Relaxed crystal structures

B4C (Cc), relaxed in r2SCAN:
{"group": "Cc", "cell": {"a": 8.583, "b": 5.581, "c": 10.391, "beta": 119.5}, "sites": [["C", "4a", 0.163, 0.1536, 0.997], ["B", "4a", 0.008, -0.0019, 0.8362], ["B", "4a", 0.9939, -0.0048, 0.1639], ["B", "4a", 0.1693, 0.8388, 0.9973], ["B", "4a", 0.8262, 0.8302, 0.0016], ["B", "4a", 0.8325, 0.158, 0.0029], ["B", "4a", 0.198, -0.0021, 0.1575], ["B", "4a", 0.8036, -0.0033, 0.8427], ["B", "4a", 0.9404, 0.2519, 0.9023], ["B", "4a", 0.9395, 0.742, 0.9021], ["B", "4a", 0.0616, 0.2513, 0.0965], ["B", "4a", 0.059, 0.7415, 0.0959], ["C", "4a", 0.387, -0.0047, 0.809], ["C", "4a", 0.6205, 0.005, 0.6865], ["B", "4a", 0.5053, 0.0044, 0.749]]}

B4C (Cmc21), relaxed in r2SCAN:
{"group": "Cmc2_1", "cell": {"a": 5.615, "b": 8.738, "c": 8.847}, "sites": [["C", "4a", 0, 0.954, 0.34], ["B", "4a", 0, 0.0417, 0.1698], ["B", "8b", 0.161, 0.3122, -0.003], ["B", "8b", 0.1609, 0.974, 0], ["B", "4a", 0, 0.2477, 0.1591], ["B", "4a", 0, 0.7552, 0.3379], ["B", "8b", 0.2551, 0.8554, 0.4009], ["B", "8b", 0.2526, 0.1465, 0.0982], ["C", "4a", 0, 0.3533, 0.3067], ["C", "4a", 0, 0.6569, 0.1881], ["B", "4a", 0, 0.5053, 0.2472]]}
